Relaxed point defects in GeSi2 (C2221)

Each is one defect in a periodic cell, named by the atoms that it adds and removes. Nearby atoms may have rearranged, and its site needn't be the most stable one. Unless it was free, the lattice is the bulk crystal's, which may come from another functional.

One Ge vacancy (Ge15Si32, charge +2), loosely relaxed in r2SCAN+rVV10:
47
Lattice="5.543 -9.4772 0 5.543 9.4772 0 5.543 0 10.2843" pbc="T T T"
Si 2.292 1.046 0.285
Si 4.714 -3.603 0.442
Si 7.416 1.014 0.421
Si 4.75 5.85 0.426
Ge 8.326 -2.574 1.259
Ge 2.757 -2.549 1.294
Ge 5.536 2.215 1.27
Si 6.367 -3.615 2.112
Si 6.358 5.848 2.145
Si 3.664 1.032 2.164
Si 8.733 0.978 2.329
Si 6.222 -5.881 2.655
Si 9.156 -1.167 3.012
Si 3.597 -1.121 3.021
Si 6.293 3.699 3.013
Ge 8.201 -6.942 3.744
Ge 5.558 -2.186 3.868
Ge 11.117 -2.193 3.902
Ge 8.24 2.664 3.947
Si 10.312 3.642 4.573
Si 10.166 -5.797 4.685
Si 7.471 -1.034 4.7
Si 7.515 8.373 4.724
Si 10.302 5.784 5.548
Si 10.243 -3.647 5.596
Si 7.453 1.131 5.614
Si 13.061 1.068 5.56
Ge 8.313 -2.507 6.437
Ge 11.146 2.216 6.389
Ge 8.319 6.844 6.418
Ge 5.482 2.231 6.462
Si 9.173 1.128 7.234
Si 9.128 -8.414 7.303
Si 6.398 -3.653 7.265
Si 11.879 -3.681 7.299
Si 14.659 -1.121 8.108
Si 9.143 -1.024 8.15
Si 11.848 -5.823 8.248
Si 12.016 3.659 8.154
Ge 8.376 2.673 8.908
Ge 11.07 -2.167 8.976
Ge 11.068 7.292 8.963
Ge 13.984 2.515 9.134
Si 7.457 -1.112 9.837
Si 13.031 -1.125 9.816
Si 10.328 3.718 9.793
Si 10.41 -5.872 10.175

One Ge vacancy (Ge15Si32, charge -2), loosely relaxed in r2SCAN+rVV10:
47
Lattice="5.543 -9.4772 0 5.543 9.4772 0 5.543 0 10.2843" pbc="T T T"
Si 4.701 -3.523 0.374
Si 7.612 1.104 0.515
Si 4.755 5.844 0.45
Si 1.881 1.324 0.711
Ge 8.3 -2.578 1.309
Ge 2.747 -2.468 1.281
Ge 5.603 2.195 1.296
Si 5.67 -6.595 1.933
Si 6.398 -3.959 1.991
Si 9.29 1.199 2.22
Si 6.388 5.846 2.163
Si 3.686 1.098 2.25
Si 3.682 -1.122 3.014
Si 9.155 -1.038 3.001
Si 6.332 3.676 3.036
Ge 8.195 -6.797 3.779
Ge 5.64 -2.368 3.761
Ge 11.11 -2.154 3.887
Ge 8.22 2.524 3.935
Si 10.304 3.542 4.44
Si 10.216 -5.821 4.737
Si 7.495 -1.113 4.7
Si 7.564 8.385 4.708
Si 13.117 1.101 5.538
Si 10.327 5.692 5.508
Si 10.296 -3.64 5.613
Si 7.427 1.06 5.633
Ge 11.094 2.157 6.335
Ge 8.372 6.861 6.416
Ge 8.34 -2.522 6.481
Ge 5.536 2.248 6.528
Si 9.149 -8.385 7.312
Si 6.387 -3.665 7.271
Si 11.92 -3.624 7.337
Si 9.103 1.149 7.308
Si 14.699 -1.098 8.134
Si 11.922 3.627 8.108
Si 9.074 -0.991 8.217
Si 11.873 -5.776 8.294
Ge 11.097 -2.055 8.988
Ge 11.119 7.314 9.01
Ge 8.308 2.597 9.111
Ge 13.897 2.568 9.051
Si 10.314 3.675 9.849
Si 13.086 -1.047 9.863
Si 7.407 -0.888 9.944
Si 10.239 -5.752 10.039

One Ge vacancy (Ge15Si32, charge -4), loosely relaxed in r2SCAN+rVV10:
47
Lattice="5.543 -9.4772 0 5.543 9.4772 0 5.543 0 10.2843" pbc="T T T"
Si 4.722 -3.704 0.427
Si 4.723 5.829 0.425
Si 7.59 1.1 0.497
Si 1.678 1.127 0.565
Ge 2.781 -2.557 1.285
Ge 8.3 -2.547 1.312
Ge 5.55 2.161 1.29
Si 9.499 1.224 1.997
Si 3.538 1.081 2.073
Si 6.359 5.822 2.147
Si 6.373 -3.729 2.164
Si 6.243 -6.053 2.625
Si 9.107 -0.952 2.944
Si 3.571 -1.069 2.997
Si 6.352 3.639 3.007
Ge 8.284 -6.87 3.8
Ge 5.538 -2.173 3.839
Ge 8.348 2.518 3.773
Ge 11.03 -2.156 3.852
Si 10.309 3.679 4.528
Si 7.488 -1.06 4.681
Si 4.72 3.621 4.725
Si 7.471 8.398 4.7
Si 13.055 1.11 5.536
Si 10.267 5.811 5.546
Si 10.284 -3.672 5.583
Si 7.501 1.113 5.564
Ge 11.064 2.214 6.332
Ge 8.317 -2.56 6.404
Ge 8.307 6.924 6.444
Ge 5.562 2.204 6.514
Si 9.118 -8.376 7.293
Si 6.352 -3.666 7.273
Si 11.905 -3.692 7.331
Si 9.138 1.102 7.277
Si 9.144 -1.088 8.11
Si 11.873 3.625 8.118
Si 14.684 -1.079 8.16
Si 11.835 -5.835 8.321
Ge 11.093 -2.173 9.026
Ge 13.869 2.603 9.025
Ge 11.142 7.32 9.013
Ge 8.272 2.48 9.094
Si 7.553 -0.992 9.864
Si 13.044 -1.045 9.858
Si 10.24 3.64 9.851
Si 10.311 -6.006 10.185

One Ge vacancy (Ge15Si32, charge +1, atomic moments summing to 0.4 μB), loosely relaxed in r2SCAN+rVV10:
47
Lattice="5.543 -9.4772 0 5.543 9.4772 0 5.543 0 10.2843" pbc="T T T"
Si 4.725 -3.569 0.436
Si 2.076 1.044 0.399
Si 7.443 1.021 0.407
Si 4.75 5.831 0.423
Ge 8.333 -2.568 1.257
Ge 2.759 -2.539 1.289
Ge 5.536 2.182 1.287
Si 6.365 -3.586 2.114
Si 3.625 1.031 2.138
Si 6.365 5.837 2.137
Si 8.843 0.998 2.255
Si 6.208 -5.854 2.641
Si 9.14 -1.158 3.021
Si 3.586 -1.11 3.02
Si 6.307 3.683 3.012
Ge 8.202 -6.934 3.738
Ge 5.554 -2.167 3.871
Ge 11.111 -2.194 3.884
Ge 8.265 2.638 3.92
Si 10.312 3.655 4.574
Si 10.174 -5.805 4.68
Si 7.477 -1.049 4.714
Si 7.505 8.377 4.724
Si 10.305 5.796 5.549
Si 10.257 -3.655 5.585
Si 7.468 1.124 5.607
Si 13.057 1.079 5.559
Ge 8.325 -2.533 6.425
Ge 11.133 2.217 6.395
Ge 8.319 6.852 6.42
Ge 5.498 2.238 6.465
Si 9.135 -8.407 7.3
Si 6.395 -3.653 7.267
Si 11.887 -3.687 7.302
Si 9.163 1.119 7.252
Si 14.683 -1.118 8.107
Si 9.14 -1.048 8.117
Si 11.995 3.662 8.158
Si 11.866 -5.827 8.266
Ge 11.077 -2.155 8.963
Ge 8.344 2.587 8.984
Ge 11.093 7.293 8.977
Ge 13.985 2.541 9.121
Si 7.496 -1.099 9.817
Si 13.045 -1.12 9.803
Si 10.305 3.684 9.803
Si 10.414 -5.838 10.195

One Ge vacancy (Ge15Si32, charge -1, atomic moments summing to 0.5 μB), loosely relaxed in r2SCAN+rVV10:
47
Lattice="5.543 -9.4772 0 5.543 9.4772 0 5.543 0 10.2843" pbc="T T T"
Si 7.474 1.075 0.442
Si 4.782 5.859 0.44
Si 4.789 -3.598 0.542
Si 1.85 1.227 0.661
Ge 2.802 -2.482 1.334
Ge 8.354 -2.543 1.301
Ge 5.533 2.223 1.269
Si 5.416 -7.098 1.738
Si 6.476 -3.72 2.241
Si 9.065 1.067 2.179
Si 3.603 1.195 2.247
Si 6.406 5.853 2.167
Si 9.151 -1.085 3.045
Si 3.64 -1.011 3.038
Si 6.341 3.674 3.009
Ge 8.26 -6.664 3.834
Ge 5.619 -2.128 3.846
Ge 11.129 -2.148 3.892
Ge 8.232 2.525 3.889
Si 10.39 3.523 4.24
Si 7.541 8.423 4.734
Si 7.536 -1.056 4.772
Si 4.753 3.681 4.761
Si 10.359 5.721 5.411
Si 13.109 1.155 5.53
Si 10.323 -3.622 5.625
Si 7.487 1.109 5.665
Ge 11.092 2.208 6.286
Ge 8.372 6.848 6.4
Ge 8.363 -2.525 6.5
Ge 5.553 2.239 6.528
Si 6.385 -3.651 7.23
Si 9.146 -8.378 7.297
Si 9.158 1.149 7.336
Si 11.93 -3.649 7.354
Si 14.707 -1.098 8.114
Si 11.901 3.66 8.083
Si 9.139 -1.023 8.234
Si 11.864 -5.799 8.301
Ge 13.863 2.558 9.047
Ge 11.137 7.316 8.985
Ge 11.107 -2.155 9.057
Ge 8.288 2.582 9.114
Si 13.08 -1.08 9.836
Si 10.281 3.703 9.821
Si 7.46 -0.962 9.936
Si 10.253 -5.805 10.07

One Ge vacancy (Ge15Si32, charge -3, atomic moments summing to 0.4 μB), loosely relaxed in r2SCAN+rVV10:
47
Lattice="5.543 -9.4772 0 5.543 9.4772 0 5.543 0 10.2843" pbc="T T T"
Si 7.5 1.091 0.447
Si 1.89 1.126 0.541
Si 4.705 5.856 0.479
Si 4.794 -3.678 0.618
Ge 2.789 -2.535 1.331
Ge 5.554 2.214 1.291
Ge 8.219 -2.621 1.389
Si 5.607 -7.205 1.626
Si 9.174 1.088 2.124
Si 3.596 1.154 2.203
Si 6.367 5.847 2.175
Si 6.351 -3.911 2.455
Si 9.116 -1.074 3.016
Si 3.594 -1.032 3.028
Si 6.372 3.664 3.026
Ge 8.195 -6.66 3.73
Ge 8.376 2.616 3.848
Ge 11.087 -2.15 3.904
Ge 5.558 -2.109 3.905
Si 10.509 3.775 4.225
Si 7.503 -1.012 4.745
Si 13.038 -1.016 4.728
Si 4.723 3.632 4.732
Si 13.127 1.203 5.495
Si 10.258 5.805 5.54
Si 10.294 -3.665 5.614
Si 7.559 1.166 5.609
Ge 11.121 2.315 6.246
Ge 8.333 -2.517 6.453
Ge 5.591 2.237 6.514
Ge 8.314 6.942 6.454
Si 9.153 -8.36 7.285
Si 6.348 -3.607 7.274
Si 9.226 1.151 7.291
Si 11.906 -3.645 7.359
Si 11.922 3.685 8.098
Si 9.159 -1.051 8.178
Si 14.662 -1.055 8.178
Si 11.904 -5.805 8.287
Ge 13.889 2.581 9.039
Ge 11.089 7.326 9.035
Ge 11.076 -2.201 9.106
Ge 8.336 2.557 9.073
Si 10.298 3.697 9.838
Si 13.038 -1.089 9.901
Si 7.503 -1.035 9.881
Si 10.32 -5.879 10.068

One Si vacancy (Ge16Si31, charge +2), relaxed in r2SCAN+rVV10:
47
Lattice="5.543 -9.4772 0 5.543 9.4772 0 5.543 0 10.2843" pbc="T T T"
Si 7.498 1.069 0.434
Si 4.756 -3.685 0.451
Si 4.712 5.843 0.474
Ge 8.315 -2.535 1.302
Ge 5.499 2.131 1.269
Ge 5.561 -7.209 1.367
Ge 2.778 -2.681 1.351
Si 3.395 1.12 1.952
Si 9.159 1.036 2.128
Si 6.377 -3.601 2.171
Si 6.339 5.772 2.173
Si 3.512 -1.039 2.949
Si 9.147 -1.11 3.025
Si 6.337 3.597 3.01
Si 6.391 -5.738 3.076
Ge 8.305 -6.931 3.834
Ge 5.523 -2.094 3.848
Ge 8.341 2.577 3.848
Ge 11.079 -2.221 3.885
Si 7.504 -1.071 4.708
Si 4.718 3.621 4.704
Si 10.247 3.717 4.72
Si 7.457 8.394 4.694
Si 10.273 -3.698 5.594
Si 7.532 1.086 5.581
Si 13.027 1.081 5.562
Si 10.266 5.89 5.57
Ge 8.331 -2.559 6.428
Ge 5.554 2.159 6.421
Ge 11.087 2.241 6.438
Ge 8.31 6.94 6.42
Si 9.129 -8.387 7.264
Si 11.937 -3.676 7.278
Si 6.375 -3.612 7.285
Si 9.164 1.074 7.29
Si 11.904 -5.866 8.145
Si 9.222 -1.094 8.124
Si 14.641 -1.066 8.13
Si 11.931 3.697 8.151
Ge 11.131 -2.212 9.013
Ge 8.398 2.627 8.974
Ge 13.867 2.555 9.01
Ge 11.032 7.324 9.03
Si 10.278 -5.84 9.831
Si 7.591 -1.352 9.789
Si 13.042 -1.088 9.852
Si 10.319 3.702 9.868

One Si vacancy (Ge16Si31, charge -2, atomic moments summing to 0.9 μB), loosely relaxed in r2SCAN+rVV10:
47
Lattice="5.543 -9.4772 0 5.543 9.4772 0 5.543 0 10.2843" pbc="T T T"
Si 2.097 0.761 0.123
Si 4.666 -3.693 0.435
Si 7.528 1.057 0.425
Si 4.708 5.786 0.445
Ge 2.623 -2.539 1.099
Ge 5.675 -7.459 1.17
Ge 8.287 -2.593 1.289
Ge 5.559 2.137 1.28
Si 3.577 1.003 2.006
Si 6.339 -3.709 2.125
Si 9.193 1.055 2.108
Si 6.343 5.771 2.15
Si 6.374 -5.907 2.924
Si 3.542 -1.166 2.895
Si 9.099 -1.108 3.009
Si 6.348 3.614 3.012
Ge 8.346 -6.985 3.776
Ge 8.344 2.542 3.826
Ge 5.518 -2.227 3.852
Ge 11.057 -2.225 3.867
Si 7.47 -1.092 4.73
Si 4.698 3.647 4.706
Si 10.302 3.64 4.659
Si 7.493 8.357 4.653
Si 13.082 1.049 5.534
Si 10.201 -3.643 5.617
Si 7.52 1.09 5.559
Si 10.284 5.788 5.602
Ge 5.554 2.178 6.431
Ge 11.132 2.174 6.393
Ge 8.313 6.903 6.423
Ge 8.292 -2.457 6.586
Si 9.178 1.09 7.249
Si 9.16 -8.457 7.269
Si 11.867 -3.622 7.289
Si 6.346 -3.629 7.362
Si 11.913 -5.803 8.134
Si 11.93 3.642 8.134
Si 14.746 -1.15 8.18
Si 8.928 -0.914 8.451
Ge 11.005 -2.132 9.022
Ge 13.884 2.521 8.979
Ge 8.343 2.581 8.953
Ge 11.273 7.361 9.187
Si 10.29 -5.871 9.844
Si 13.037 -1.108 9.83
Si 10.287 3.634 9.837

One Si vacancy (Ge16Si31, charge -4), loosely relaxed in r2SCAN+rVV10:
47
Lattice="5.543 -9.4772 0 5.543 9.4772 0 5.543 0 10.2843" pbc="T T T"
Si 4.713 -3.665 0.438
Si 7.499 1.097 0.443
Si 4.768 5.824 0.405
Ge 5.771 -7.532 1.155
Ge 2.752 -2.467 1.237
Ge 8.334 -2.565 1.29
Ge 5.494 2.157 1.293
Si 3.373 1.024 1.787
Si 6.369 -3.688 2.137
Si 9.191 1.145 2.115
Si 6.399 5.824 2.131
Si 6.318 -5.901 2.921
Si 3.632 -1.021 2.966
Si 9.12 -1.044 2.99
Si 6.35 3.641 2.992
Ge 8.34 -6.982 3.717
Ge 11.092 -2.164 3.842
Ge 5.544 -2.194 3.864
Ge 8.3 2.533 3.887
Si 7.497 -1.083 4.72
Si 4.694 3.644 4.678
Si 10.275 3.64 4.679
Si 7.527 8.399 4.666
Si 13.059 1.097 5.519
Si 10.274 -3.648 5.568
Si 7.506 1.079 5.64
Si 10.287 5.801 5.591
Ge 11.082 2.158 6.422
Ge 8.318 6.918 6.429
Ge 8.332 -2.543 6.47
Ge 5.544 2.206 6.453
Si 9.131 -8.406 7.262
Si 11.901 -3.676 7.294
Si 6.366 -3.649 7.313
Si 9.128 1.11 7.388
Si 11.882 3.646 8.145
Si 11.96 -5.842 8.195
Si 9.061 -1.071 8.245
Si 14.725 -1.108 8.153
Ge 11.077 -2.176 9.007
Ge 13.862 2.558 8.994
Ge 11.232 7.39 9.061
Ge 8.182 2.32 9.339
Si 13.049 -1.077 9.839
Si 10.203 3.646 9.813
Si 10.29 -5.866 9.888
Si 7.482 -0.601 10.038

One Si vacancy (Ge16Si31, charge +1, atomic moments summing to 0.4 μB), loosely relaxed in r2SCAN+rVV10:
47
Lattice="5.543 -9.4772 0 5.543 9.4772 0 5.543 0 10.2843" pbc="T T T"
Si 7.502 1.062 0.444
Si 4.734 -3.679 0.456
Si 4.723 5.849 0.45
Ge 2.755 -2.609 1.292
Ge 8.312 -2.546 1.287
Ge 5.498 2.136 1.272
Ge 5.624 -7.229 1.38
Si 3.374 1.143 1.969
Si 9.182 1.036 2.129
Si 6.362 -3.596 2.164
Si 6.352 5.785 2.153
Si 3.497 -1.029 2.943
Si 9.142 -1.116 3.012
Si 6.349 3.607 3.007
Si 6.386 -5.727 3.087
Ge 5.508 -2.083 3.84
Ge 8.34 2.561 3.849
Ge 8.312 -6.911 3.85
Ge 11.078 -2.224 3.878
Si 7.502 -1.085 4.7
Si 4.738 3.617 4.712
Si 10.242 3.706 4.725
Si 7.453 8.401 4.693
Si 10.279 -3.701 5.594
Si 7.538 1.07 5.591
Si 13.028 1.087 5.563
Si 10.257 5.885 5.558
Ge 8.322 -2.587 6.409
Ge 5.56 2.147 6.437
Ge 11.081 2.226 6.445
Ge 8.305 6.943 6.42
Si 9.128 -8.403 7.271
Si 11.94 -3.682 7.288
Si 6.362 -3.629 7.263
Si 9.179 1.026 7.296
Si 9.162 -1.144 8.135
Si 14.66 -1.086 8.14
Si 11.936 3.686 8.148
Si 11.912 -5.879 8.161
Ge 11.109 -2.22 9.012
Ge 8.409 2.588 8.984
Ge 13.878 2.55 9.017
Ge 11.088 7.318 9.001
Si 7.535 -1.13 9.837
Si 13.034 -1.092 9.84
Si 10.292 -5.849 9.859
Si 10.328 3.697 9.86

One Si vacancy (Ge16Si31, charge +3, atomic moments summing to 0.4 μB), relaxed in r2SCAN+rVV10:
47
Lattice="5.543 -9.4772 0 5.543 9.4772 0 5.543 0 10.2843" pbc="T T T"
Si 7.507 1.067 0.414
Si 4.766 -3.671 0.454
Si 4.702 5.841 0.486
Ge 2.771 -2.684 1.31
Ge 8.312 -2.53 1.301
Ge 5.559 2.147 1.27
Ge 5.405 -7.122 1.423
Si 9.109 1.021 2.137
Si 6.391 -3.615 2.162
Si 3.625 1.105 2.177
Si 6.337 5.796 2.176
Si 3.518 -1.089 2.96
Si 9.138 -1.116 3.032
Si 6.35 3.63 3.01
Si 6.417 -5.74 3.093
Ge 8.334 2.581 3.845
Ge 8.32 -6.916 3.888
Ge 11.073 -2.205 3.89
Ge 5.534 -2.142 3.854
Si 7.487 -1.07 4.704
Si 4.731 3.644 4.713
Si 10.256 3.699 4.725
Si 7.454 8.39 4.69
Si 10.266 -3.683 5.593
Si 7.511 1.084 5.567
Si 13.031 1.066 5.579
Si 10.249 5.866 5.576
Ge 8.319 -2.564 6.419
Ge 5.551 2.166 6.417
Ge 11.099 2.222 6.437
Ge 8.297 6.936 6.414
Si 9.155 1.077 7.25
Si 9.138 -8.389 7.266
Si 11.922 -3.655 7.281
Si 6.365 -3.636 7.284
Si 11.882 -5.851 8.136
Si 9.231 -1.086 8.102
Si 14.633 -1.069 8.116
Si 11.927 3.675 8.154
Ge 8.436 2.725 8.836
Ge 11.128 -2.198 9.019
Ge 13.868 2.552 8.999
Ge 10.992 7.294 9.019
Si 7.579 -1.468 9.692
Si 10.249 -5.813 9.825
Si 13.043 -1.088 9.847
Si 10.316 3.701 9.882

One Si vacancy (Ge16Si31, charge -3, atomic moments summing to 0.5 μB), loosely relaxed in r2SCAN+rVV10:
47
Lattice="5.543 -9.4772 0 5.543 9.4772 0 5.543 0 10.2843" pbc="T T T"
Si 4.727 -3.677 0.43
Si 7.497 1.101 0.429
Si 4.765 5.847 0.42
Ge 5.699 -7.53 1.083
Ge 2.779 -2.566 1.309
Ge 8.332 -2.558 1.295
Ge 5.496 2.161 1.25
Si 3.431 0.937 1.743
Si 6.384 -3.705 2.131
Si 9.17 1.14 2.112
Si 6.379 5.798 2.149
Si 6.315 -5.936 2.867
Si 3.644 -1.082 2.986
Si 9.124 -1.042 2.996
Si 6.331 3.613 2.993
Ge 8.32 -7.035 3.655
Ge 11.087 -2.174 3.849
Ge 5.575 -2.212 3.875
Ge 8.299 2.543 3.887
Si 7.513 -1.07 4.737
Si 4.661 3.63 4.66
Si 10.284 3.646 4.658
Si 7.525 8.375 4.679
Si 13.051 1.081 5.504
Si 10.25 -3.654 5.567
Si 7.506 1.097 5.645
Si 10.305 5.8 5.602
Ge 5.532 2.215 6.44
Ge 11.084 2.185 6.422
Ge 8.33 6.907 6.437
Ge 8.34 -2.506 6.51
Si 9.124 -8.402 7.248
Si 11.89 -3.657 7.279
Si 6.379 -3.61 7.342
Si 9.109 1.159 7.412
Si 11.899 3.673 8.136
Si 11.933 -5.816 8.174
Si 14.713 -1.094 8.154
Si 9.083 -1.012 8.283
Ge 11.079 -2.164 9.012
Ge 13.85 2.557 8.976
Ge 11.21 7.43 9.097
Ge 8.193 2.444 9.335
Si 10.262 -5.855 9.849
Si 13.047 -1.074 9.843
Si 10.227 3.687 9.802
Si 7.552 -0.707 10.158

One interstitial Ge atom (Ge17Si32, charge -2), loosely relaxed in r2SCAN+rVV10:
49
Lattice="5.543 -9.4772 0 5.543 9.4772 0 5.543 0 10.2843" pbc="T T T"
Si 4.726 -3.663 0.438
Si 1.934 1.078 0.417
Si 7.51 1.068 0.445
Si 4.707 5.826 0.445
Ge 5.54 2.152 1.245
Ge 5.527 -7.272 1.26
Ge 2.747 -2.572 1.278
Ge 8.3 -2.548 1.29
Si 3.62 1.008 2.043
Si 6.365 -3.667 2.147
Si 9.153 1.075 2.14
Si 6.352 5.802 2.144
Si 6.385 -5.847 2.993
Si 3.562 -1.12 2.996
Si 9.139 -1.09 2.998
Si 6.395 3.627 2.95
Ge 8.352 -6.986 3.784
Ge 5.536 -2.188 3.861
Ge 11.069 -2.225 3.876
Ge 8.345 2.562 3.861
Si 7.48 -1.065 4.681
Si 4.801 3.592 4.687
Si 10.318 3.669 4.699
Si 7.459 8.384 4.688
Si 10.214 -3.698 5.619
Si 7.534 1.084 5.577
Si 13.052 1.111 5.551
Si 10.274 5.833 5.59
Ge 8.059 -5.355 6.009
Ge 5.561 2.154 6.423
Ge 11.101 2.21 6.435
Ge 8.302 6.921 6.414
Ge 8.317 -2.446 6.48
Si 9.116 -8.369 7.269
Si 11.893 -3.661 7.29
Si 6.369 -3.631 7.271
Si 9.154 1.11 7.299
Si 11.874 -5.817 8.135
Si 14.664 -1.077 8.139
Si 9.149 -1.014 8.231
Si 11.875 3.67 8.199
Ge 11.081 -2.181 9.022
Ge 13.83 2.546 9.003
Ge 8.288 2.566 8.996
Ge 11.049 7.288 9.023
Si 10.242 -5.814 9.809
Si 7.462 -1.082 9.849
Si 13.04 -1.083 9.843
Si 10.224 3.663 9.856

One interstitial Ge atom (Ge17Si32, charge +1, atomic moments summing to 0.4 μB), loosely relaxed in r2SCAN+rVV10:
49
Lattice="5.543 -9.4772 0 5.543 9.4772 0 5.543 0 10.2843" pbc="T T T"
Si 4.712 -3.603 0.48
Si 7.531 1.122 0.475
Si 2.031 1.167 0.477
Si 4.696 5.827 0.515
Ge 8.303 -2.504 1.323
Ge 5.578 2.221 1.337
Ge 5.593 -7.156 1.398
Ge 2.757 -2.525 1.355
Si 6.362 -3.591 2.178
Si 3.649 1.119 2.219
Si 9.19 1.123 2.162
Si 6.356 5.858 2.197
Si 9.138 -1.043 3.027
Si 6.419 -5.721 3.115
Si 3.588 -1.049 3.05
Si 6.387 3.693 3.053
Ge 8.348 -6.879 3.926
Ge 5.545 -2.128 3.905
Ge 11.074 -2.14 3.902
Ge 8.343 2.603 3.895
Si 7.493 -1.023 4.723
Si 13.021 -1.046 4.729
Si 4.744 3.701 4.746
Si 10.281 3.692 4.749
Si 10.272 -3.616 5.617
Si 7.513 1.136 5.606
Si 13.047 1.107 5.618
Si 10.278 5.857 5.609
Ge 8.319 -2.509 6.44
Ge 8.295 6.907 6.413
Ge 5.563 2.225 6.469
Ge 11.108 2.208 6.471
Si 9.171 -8.377 7.321
Si 6.405 -3.658 7.273
Si 11.899 -3.618 7.33
Si 9.151 1.131 7.306
Si 11.908 -5.786 8.189
Si 14.635 -1.109 8.15
Si 9.133 -1.039 8.152
Si 11.918 3.674 8.187
Ge 11.072 -2.135 9.049
Ge 8.337 2.617 9.016
Ge 13.877 2.591 9.042
Ge 11.066 7.214 9.031
Ge 10.738 -9.131 9.765
Si 10.271 -5.763 9.889
Si 7.516 -1.046 9.88
Si 13.024 -1.039 9.874
Si 10.28 3.684 9.889

One interstitial Ge atom (Ge17Si32, charge -1, atomic moments summing to 0.3 μB), loosely relaxed in r2SCAN+rVV10:
49
Lattice="5.543 -9.4772 0 5.543 9.4772 0 5.543 0 10.2843" pbc="T T T"
Si 4.723 -3.671 0.436
Si 1.94 1.081 0.424
Si 7.503 1.07 0.444
Si 4.706 5.83 0.449
Ge 5.533 -7.285 1.263
Ge 2.759 -2.572 1.28
Ge 8.295 -2.555 1.291
Ge 5.544 2.162 1.257
Si 6.36 -3.668 2.147
Si 3.618 1.03 2.073
Si 9.15 1.074 2.138
Si 6.357 5.811 2.138
Si 6.376 -5.843 2.993
Si 3.572 -1.111 2.997
Si 9.131 -1.093 2.994
Si 6.399 3.634 2.951
Ge 8.337 -6.967 3.801
Ge 5.532 -2.193 3.862
Ge 11.073 -2.197 3.859
Ge 8.342 2.557 3.857
Si 7.472 -1.068 4.676
Si 4.797 3.612 4.69
Si 10.308 3.664 4.701
Si 7.469 8.391 4.691
Si 10.252 -3.678 5.598
Si 7.527 1.079 5.571
Si 13.049 1.097 5.562
Si 10.262 5.823 5.584
Ge 8.072 -5.316 6.032
Ge 5.562 2.16 6.422
Ge 11.094 2.2 6.434
Ge 8.301 6.92 6.421
Ge 8.299 -2.471 6.457
Si 9.13 -8.378 7.274
Si 11.906 -3.666 7.29
Si 6.342 -3.627 7.277
Si 9.151 1.089 7.29
Si 11.881 -5.826 8.135
Si 14.664 -1.083 8.142
Si 9.148 -1.047 8.204
Si 11.866 3.662 8.185
Ge 11.084 -2.188 9.018
Ge 13.833 2.548 9
Ge 8.296 2.558 8.993
Ge 11.058 7.307 9.034
Si 10.243 -5.825 9.814
Si 7.475 -1.083 9.849
Si 13.032 -1.084 9.845
Si 10.223 3.665 9.858

One interstitial Si atom (Ge16Si33, charge +2), loosely relaxed in r2SCAN+rVV10:
49
Lattice="5.543 -9.4772 0 5.543 9.4772 0 5.543 0 10.2843" pbc="T T T"
Si 4.69 -3.669 0.427
Si 1.924 1.134 0.426
Si 7.464 1.11 0.433
Si 4.653 5.84 0.423
Si 4.074 -0.454 0.511
Ge 5.492 -7.262 1.333
Ge 2.707 -2.591 1.268
Ge 8.265 -2.519 1.273
Ge 5.533 2.253 1.293
Si 6.332 -3.624 2.123
Si 9.089 1.106 2.146
Si 3.571 1.221 2.235
Si 6.253 5.873 2.158
Si 6.315 -5.773 3.014
Si 3.571 -1.055 3.017
Si 9.073 -1.056 2.991
Si 6.348 3.705 3.022
Ge 5.52 -2.163 3.849
Ge 11.02 -2.114 3.868
Ge 8.285 2.589 3.866
Ge 8.243 -6.802 3.96
Si 7.444 -1.048 4.687
Si 12.961 -1.027 4.706
Si 4.71 3.696 4.715
Si 10.214 3.692 4.705
Si 10.235 -3.61 5.577
Si 7.453 1.107 5.57
Si 12.991 1.127 5.604
Si 10.225 5.853 5.561
Ge 8.258 -2.556 6.383
Ge 5.512 2.198 6.428
Ge 11.035 2.219 6.431
Ge 8.275 6.951 6.407
Si 9.108 -8.361 7.279
Si 6.341 -3.652 7.253
Si 11.891 -3.66 7.253
Si 9.101 1.11 7.263
Si 11.871 -5.818 8.143
Si 9.099 -1.072 8.082
Si 14.628 -1.049 8.123
Si 11.869 3.673 8.14
Ge 11.054 -2.171 8.986
Ge 8.293 2.58 8.986
Ge 13.817 2.58 8.999
Ge 10.999 7.263 8.957
Si 10.229 -5.829 9.835
Si 7.407 -1.04 9.768
Si 12.999 -1.048 9.828
Si 10.224 3.687 9.829

One interstitial Si atom (Ge16Si33, charge -2), loosely relaxed in r2SCAN+rVV10:
49
Lattice="5.543 -9.4772 0 5.543 9.4772 0 5.543 0 10.2843" pbc="T T T"
Si 7.492 1.19 0.442
Si 4.738 5.886 0.419
Si 4.749 -3.7 0.455
Si 1.896 1.059 0.501
Ge 2.813 -2.565 1.306
Ge 8.315 -2.538 1.274
Ge 5.525 2.224 1.265
Si 6.393 -3.71 2.128
Si 9.191 1.102 2.124
Si 6.361 5.869 2.14
Si 3.601 1.163 2.164
Si 11.528 1.345 2.54
Si 9.098 -1.068 2.981
Si 3.626 -1.038 2.989
Si 6.362 3.697 2.987
Si 6.374 -5.861 3.06
Ge 5.565 -2.185 3.844
Ge 8.309 2.607 3.848
Ge 8.367 -6.824 3.927
Ge 11.087 -2.126 3.852
Si 7.496 -1.063 4.702
Si 4.78 3.711 4.725
Si 10.237 3.707 4.713
Si 7.507 8.452 4.665
Si 13.033 1.132 5.549
Si 10.312 -3.606 5.594
Si 7.512 1.114 5.559
Si 10.26 5.869 5.585
Ge 8.335 -2.543 6.431
Ge 5.553 2.205 6.42
Ge 11.044 2.195 6.405
Ge 8.348 7.012 6.434
Si 9.124 -8.328 7.297
Si 6.363 -3.623 7.269
Si 11.968 -3.61 7.286
Si 9.114 1.101 7.304
Si 11.914 -5.784 8.111
Si 9.164 -1.077 8.149
Si 11.79 3.692 8.111
Si 14.716 -1.007 8.177
Ge 13.759 2.672 8.948
Ge 11.12 -2.18 9.037
Ge 8.282 2.558 9.043
Ge 11.132 7.343 8.998
Si 10.213 -5.817 9.731
Si 10.205 3.713 9.843
Si 7.569 -1.087 9.872
Si 13.052 -1.005 9.863
Ge 10.582 -8.201 10.267
